Relaxed surfaces of Ag5InSn (C2/c)

Miller indices refer to the conventional cell with roughly a = 12.5 Å, b = 8.2 Å, c = 5.5 Å, beta = 98.7°. A slab's termination, or an adsorbate's site, needn't be the most stable one. Unless it was free, the lattice is the bulk crystal's, which may come from another functional.

A (100) slab (20 Ag, 4 In and 4 Sn atoms), relaxed in r2SCAN with the first 12 atoms held:
28
Lattice="5.4724 0 0 0 8.0507 0 0 0 25.5217" pbc="T T F"
Ag 0.404 0.877 10.964
In 3.14 1.968 10.964
In 0.404 6.083 10.964
Ag 3.14 7.173 10.964
Ag 1.12 3.537 12.217
Ag 3.856 4.514 12.217
Ag 2.023 0.746 13.304
Ag 4.759 7.305 13.304
Sn 4.99 2.013 14.016
Sn 2.254 6.038 14.016
Ag 2.486 3.279 14.727
Ag 5.222 4.771 14.727
Ag 3.69 3.346 7.439
Ag 0.954 4.705 7.439
Sn 1.27 1.933 7.8
Sn 4.006 6.118 7.8
Ag 4.205 0.744 8.57
Ag 1.468 7.307 8.57
Ag 5.225 3.458 9.779
Ag 2.488 4.593 9.779
Ag 3.353 0.479 15.735
Ag 0.617 7.571 15.735
Ag 4.311 3.117 16.959
Ag 1.575 4.934 16.959
In 1.587 2.176 17.43
In 4.323 5.874 17.43
Ag 4.861 0.543 18.1
Ag 2.125 7.508 18.1

A (100) slab (20 Ag, 4 In and 4 Sn atoms), relaxed in r2SCAN with the first 14 atoms held:
28
Lattice="5.4724 0 0 0 8.0507 0 0 0 25.5217" pbc="T T F"
Ag 3.69 3.346 6.189
Ag 0.954 4.705 6.189
Sn 1.27 1.933 6.55
Sn 4.006 6.118 6.55
Ag 4.205 0.744 7.32
Ag 1.468 7.307 7.32
Ag 5.225 3.458 8.529
Ag 2.488 4.593 8.529
Ag 0.404 0.877 9.714
In 3.14 1.968 9.714
In 0.404 6.083 9.714
Ag 3.14 7.173 9.714
Ag 1.12 3.537 10.967
Ag 3.856 4.514 10.967
Ag 2.026 0.594 11.984
Ag 4.762 7.456 11.984
Sn 5.297 2.073 13.032
Sn 2.561 5.977 13.032
Ag 2.542 3.136 13.47
Ag 5.278 4.914 13.47
Ag 3.405 0.513 14.443
Ag 0.668 7.538 14.443
Ag 4.352 3.144 15.727
Ag 1.615 4.907 15.727
In 1.64 2.177 16.251
In 4.376 5.873 16.251
Ag 4.903 0.536 16.827
Ag 2.167 7.515 16.827

A (100) slab with H added as an adsorbate (40 Ag, 1 H, 8 In and 8 Sn atoms), relaxed in r2SCAN with the first 28 atoms held:
57
Lattice="5.4724 8.0507 0 -5.4724 8.0507 0 0 0 25.5217" pbc="T T F"
Ag -1.782 3.346 6.189
Ag 0.954 4.705 6.189
Ag -1.782 11.397 6.189
Ag 0.954 12.755 6.189
Sn 1.27 1.933 6.55
Sn -1.467 6.118 6.55
Sn 4.006 6.118 6.55
Sn 1.27 9.984 6.55
Ag -4.004 7.307 7.32
Ag 1.468 7.307 7.32
Ag -1.268 8.795 7.32
Ag 4.205 8.795 7.32
Ag -0.248 3.458 8.529
Ag -2.984 4.593 8.529
Ag 2.488 4.593 8.529
Ag -0.248 11.508 8.529
Ag 0.404 0.877 9.714
In 0.404 6.083 9.714
Ag -2.332 7.173 9.714
Ag 3.14 7.173 9.714
Ag 0.404 8.928 9.714
In -2.332 10.019 9.714
In 3.14 10.019 9.714
In 0.404 14.133 9.714
Ag 1.12 3.537 10.967
Ag -1.616 4.514 10.967
Ag 1.12 11.588 10.967
Ag -1.616 12.564 10.967
Ag -0.693 7.412 12.021
Ag 4.757 7.415 12.002
Ag -3.472 8.66 12.008
Ag 1.998 8.655 12.001
Sn -0.286 2.067 12.924
Sn -0.305 10.117 12.919
Sn -2.958 5.996 13.027
Sn 2.496 5.974 12.971
Ag 2.475 11.188 13.45
Ag -0.178 12.929 13.423
Ag -0.249 4.916 13.508
Ag -3.06 11.187 13.514
Ag -4.856 7.573 14.521
Ag -2.084 8.532 14.454
Ag 3.39 8.563 14.463
Ag 0.698 7.532 14.555
Ag -1.2 3.115 15.704
Ag -1.238 11.136 15.718
Ag 1.577 12.981 15.729
Ag 1.547 4.936 15.768
In -1.219 13.913 16.027
In 1.49 10.22 16.098
In -3.977 10.202 16.202
In -1.165 5.848 16.272
Ag -3.324 7.535 16.865
Ag -0.625 8.556 16.876
Ag 2.183 7.572 16.971
Ag 4.851 8.552 17.001
H 3.463 8.173 18.14

A (100) slab with H added as an adsorbate (40 Ag, 1 H, 8 In and 8 Sn atoms), relaxed in r2SCAN with the first 28 atoms held:
57
Lattice="5.4724 8.0507 0 -5.4724 8.0507 0 0 0 25.5217" pbc="T T F"
Ag -3.348 7.508 6.172
Ag 2.125 7.508 6.172
Ag -0.611 8.594 6.172
Ag 4.861 8.594 6.172
In -1.149 5.874 6.842
In -3.886 10.227 6.842
In 1.587 10.227 6.842
In -1.149 13.925 6.842
Ag -1.161 3.117 7.313
Ag 1.575 4.934 7.313
Ag -1.161 11.167 7.313
Ag 1.575 12.985 7.313
Ag -4.856 7.571 8.537
Ag 0.617 7.571 8.537
Ag -2.12 8.53 8.537
Ag 3.353 8.53 8.537
Ag -0.251 4.771 9.544
Ag -2.987 11.33 9.544
Ag 2.486 11.33 9.544
Ag -0.251 12.822 9.544
Sn -0.482 2.013 10.256
Sn -3.218 6.038 10.256
Sn 2.254 6.038 10.256
Sn -0.482 10.063 10.256
Ag -0.714 7.305 10.967
Ag 4.759 7.305 10.967
Ag -3.45 8.797 10.967
Ag 2.023 8.797 10.967
Ag 1.107 3.765 12.008
Ag -1.626 4.339 11.986
Ag 1.134 11.656 11.979
Ag -1.635 12.372 12.05
Ag 2.905 7.138 13.102
Ag 0.21 0.749 13.206
Ag -2.552 7.284 13.225
Ag 0.21 8.743 13.229
In 0.172 14.045 13.394
In 2.759 9.966 13.623
In -2.722 10.088 13.614
In -0.061 5.987 13.758
Ag -0.291 3.214 14.409
Ag -2.95 4.721 14.428
Ag -0.191 11.285 14.399
Ag 2.51 4.75 14.57
Ag 1.608 7.304 15.686
Ag -1.327 8.564 15.672
Ag 4.234 8.621 15.691
Ag -4.132 7.256 15.76
Sn 1.195 1.917 16.565
Sn 1.076 9.863 16.627
Ag -1.927 3.202 16.699
Ag 0.674 4.711 16.67
Ag -1.773 11.292 16.691
Sn -1.804 6.022 16.841
Ag 0.91 12.662 16.759
Sn 3.978 6.079 16.858
H 3.585 6.323 18.539

A (100) slab with CO added as an adsorbate (40 Ag, 1 C, 8 In, 1 O and 8 Sn atoms), relaxed in r2SCAN with the first 28 atoms held:
58
Lattice="5.4724 8.0507 0 -5.4724 8.0507 0 0 0 25.5217" pbc="T T F"
Ag -1.782 3.346 6.189
Ag 0.954 4.705 6.189
Ag -1.782 11.397 6.189
Ag 0.954 12.755 6.189
Sn 1.27 1.933 6.55
Sn -1.467 6.118 6.55
Sn 4.006 6.118 6.55
Sn 1.27 9.984 6.55
Ag -4.004 7.307 7.32
Ag 1.468 7.307 7.32
Ag -1.268 8.795 7.32
Ag 4.205 8.795 7.32
Ag -0.248 3.458 8.529
Ag -2.984 4.593 8.529
Ag 2.488 4.593 8.529
Ag -0.248 11.508 8.529
Ag 0.404 0.877 9.714
In 0.404 6.083 9.714
Ag -2.332 7.173 9.714
Ag 3.14 7.173 9.714
Ag 0.404 8.928 9.714
In -2.332 10.019 9.714
In 3.14 10.019 9.714
In 0.404 14.133 9.714
Ag 1.12 3.537 10.967
Ag -1.616 4.514 10.967
Ag 1.12 11.588 10.967
Ag -1.616 12.564 10.967
Ag -0.7 7.442 12.012
Ag 4.711 7.446 12.003
Ag -3.464 8.658 11.969
Ag 2.011 8.684 12.02
Sn 2.442 5.965 12.909
Sn -0.255 2.048 13.004
Sn -2.968 5.978 12.98
Sn -0.24 10.151 12.975
Ag -0.265 4.907 13.486
Ag -3.008 11.173 13.489
Ag 2.516 11.179 13.477
Ag -0.262 13.004 13.465
Ag -4.81 7.584 14.424
Ag -2.084 8.554 14.415
Ag 0.666 7.519 14.527
Ag 3.353 8.498 14.535
Ag -1.138 3.144 15.723
Ag 1.6 4.931 15.695
Ag -1.167 11.248 15.709
Ag 1.569 12.972 15.696
In 1.556 10.219 16.123
In -1.149 13.997 16.146
In -1.159 5.882 16.221
In -3.838 10.251 16.265
Ag -3.345 7.519 16.823
Ag -0.673 8.646 16.819
Ag 4.919 8.622 16.845
Ag 2.129 7.547 16.983
C 1.718 7.127 19.023
O 1.52 6.817 20.094
